Relaxed structures: Sr2AlNbO6

Biaxial strain was applied to Sr2AlNbO6 in the (001) plane. Positive strain is tensile. The atoms and the rest of the lattice relaxed, so that the only stress is the imposed one.

Sr2AlNbO6 (Fm-3m), -3% biaxial strain in the (001) plane, relaxed in HSE06 (our DFT code):
{"group": "I4/mmm", "cell": {"a": 5.329, "c": 7.968}, "sites": [["Al", "2a", 0, 0, 0], ["Nb", "2b", 0, 0, 0.5], ["O", "4e", 0, 0, 0.2495], ["O", "8h", 0.2437, 0.2437, 0], ["Sr", "4d", 0, 0.5, 0.25]]}

Sr2AlNbO6 (Fm-3m), -3% biaxial strain in the (001) plane, relaxed in PBEsol (Quantum ESPRESSO):
{"group": "I4/mmm", "cell": {"a": 5.329, "c": 7.951}, "sites": [["Al", "2a", 0, 0, 0], ["Nb", "2b", 0, 0, 0.5], ["O", "4e", 0, 0, 0.2483], ["O", "8h", 0.2433, 0.2433, 0], ["Sr", "4d", 0, 0.5, 0.25]]}

Sr2AlNbO6 (Fm-3m), -3% biaxial strain in the (001) plane, relaxed in r2SCAN (our DFT code):
{"group": "I4/mmm", "cell": {"a": 5.341, "c": 7.979}, "sites": [["Al", "2a", 0, 0, 0], ["Nb", "2b", 0, 0, 0.5], ["O", "4e", 0, 0, 0.2485], ["O", "8h", 0.2431, 0.2431, 0], ["Sr", "4d", 0, 0.5, 0.25]]}

Sr2AlNbO6 (Fm-3m), -1.5% biaxial strain in the (001) plane, relaxed in HSE06 (our DFT code):
{"group": "I4/mmm", "cell": {"a": 5.412, "c": 7.864}, "sites": [["Al", "2a", 0, 0, 0], ["Nb", "2b", 0, 0, 0.5], ["O", "4e", 0, 0, 0.2478], ["O", "8h", 0.2449, 0.2449, 0], ["Sr", "4d", 0, 0.5, 0.25]]}

Sr2AlNbO6 (Fm-3m), -1.5% biaxial strain in the (001) plane, relaxed in PBEsol (Quantum ESPRESSO):
{"group": "I4/mmm", "cell": {"a": 5.411, "c": 7.855}, "sites": [["Al", "2a", 0, 0, 0], ["Nb", "2b", 0, 0, 0.5], ["O", "4e", 0, 0, 0.2469], ["O", "8h", 0.2444, 0.2444, 0], ["Sr", "4d", 0, 0.5, 0.25]]}

Sr2AlNbO6 (Fm-3m), -1.5% biaxial strain in the (001) plane, relaxed in r2SCAN (our DFT code):
{"group": "I4/mmm", "cell": {"a": 5.424, "c": 7.878}, "sites": [["Al", "2a", 0, 0, 0], ["Nb", "2b", 0, 0, 0.5], ["O", "4e", 0, 0, 0.2469], ["O", "8h", 0.2442, 0.2442, 0], ["Sr", "4d", 0, 0.5, 0.25]]}

Sr2AlNbO6 (Fm-3m), +1.5% biaxial strain in the (001) plane, relaxed in HSE06 (our DFT code):
{"group": "I4/mmm", "cell": {"a": 5.577, "c": 7.687}, "sites": [["Al", "2a", 0, 0, 0], ["Nb", "2b", 0, 0, 0.5], ["O", "4e", 0, 0, 0.2449], ["O", "8h", 0.2478, 0.2478, 0], ["Sr", "4d", 0, 0.5, 0.25]]}

Sr2AlNbO6 (Fm-3m), +1.5% biaxial strain in the (001) plane, relaxed in PBEsol (Quantum ESPRESSO):
{"group": "I4/mmm", "cell": {"a": 5.576, "c": 7.692}, "sites": [["Al", "2a", 0, 0, 0], ["Nb", "2b", 0, 0, 0.5], ["O", "4e", 0, 0, 0.2444], ["O", "8h", 0.247, 0.247, 0], ["Sr", "4d", 0, 0.5, 0.25]]}

Sr2AlNbO6 (Fm-3m), +1.5% biaxial strain in the (001) plane, relaxed in r2SCAN (our DFT code):
{"group": "I4/mmm", "cell": {"a": 5.589, "c": 7.706}, "sites": [["Al", "2a", 0, 0, 0], ["Nb", "2b", 0, 0, 0.5], ["O", "4e", 0, 0, 0.2442], ["O", "8h", 0.2469, 0.2469, 0], ["Sr", "4d", 0, 0.5, 0.25]]}

Sr2AlNbO6 (Fm-3m), +3% biaxial strain in the (001) plane, relaxed in HSE06 (our DFT code):
{"group": "I4/mmm", "cell": {"a": 5.659, "c": 7.613}, "sites": [["Al", "2a", 0, 0, 0], ["Nb", "2b", 0, 0, 0.5], ["O", "4e", 0, 0, 0.2435], ["O", "8h", 0.2495, 0.2495, 0], ["Sr", "4d", 0, 0.5, 0.25]]}

Sr2AlNbO6 (Fm-3m), +3% biaxial strain in the (001) plane, relaxed in PBEsol (Quantum ESPRESSO):
{"group": "I4/mmm", "cell": {"a": 5.658, "c": 7.623}, "sites": [["Al", "2a", 0, 0, 0], ["Nb", "2b", 0, 0, 0.5], ["O", "4e", 0, 0, 0.2433], ["O", "8h", 0.2485, 0.2485, 0], ["Sr", "4d", 0, 0.5, 0.25]]}

Sr2AlNbO6 (Fm-3m), +3% biaxial strain in the (001) plane, relaxed in r2SCAN (our DFT code):
{"group": "I4/mmm", "cell": {"a": 5.672, "c": 7.634}, "sites": [["Al", "2a", 0, 0, 0], ["Nb", "2b", 0, 0, 0.5], ["O", "4e", 0, 0, 0.2429], ["O", "8h", 0.2485, 0.2485, 0], ["Sr", "4d", 0, 0.5, 0.25]]}

Sr2AlNbO6 (Fm-3m), +3% biaxial strain in the (001) plane, other dimensions held, relaxed in HSE06 (our DFT code):
{"group": "I4/mmm", "cell": {"a": 5.659, "c": 7.77}, "sites": [["Al", "2a", 0, 0, 0], ["Nb", "2b", 0, 0, 0.5], ["O", "4e", 0, 0, 0.2452], ["O", "8h", 0.2492, 0.2492, 0], ["Sr", "4d", 0, 0.5, 0.25]]}

Sr2AlNbO6 (Fm-3m), +3% biaxial strain in the (001) plane, other dimensions held, relaxed in PBEsol (Quantum ESPRESSO):
{"group": "I4/mmm", "cell": {"a": 5.658, "c": 7.769}, "sites": [["Al", "2a", 0, 0, 0], ["Nb", "2b", 0, 0, 0.5], ["O", "4e", 0, 0, 0.2448], ["O", "8h", 0.2483, 0.2483, 0], ["Sr", "4d", 0, 0.5, 0.25]]}

Sr2AlNbO6 (Fm-3m), +3% biaxial strain in the (001) plane, other dimensions held, relaxed in r2SCAN (our DFT code):
{"group": "I4/mmm", "cell": {"a": 5.672, "c": 7.787}, "sites": [["Al", "2a", 0, 0, 0], ["Nb", "2b", 0, 0, 0.5], ["O", "4e", 0, 0, 0.2445], ["O", "8h", 0.2482, 0.2482, 0], ["Sr", "4d", 0, 0.5, 0.25]]}
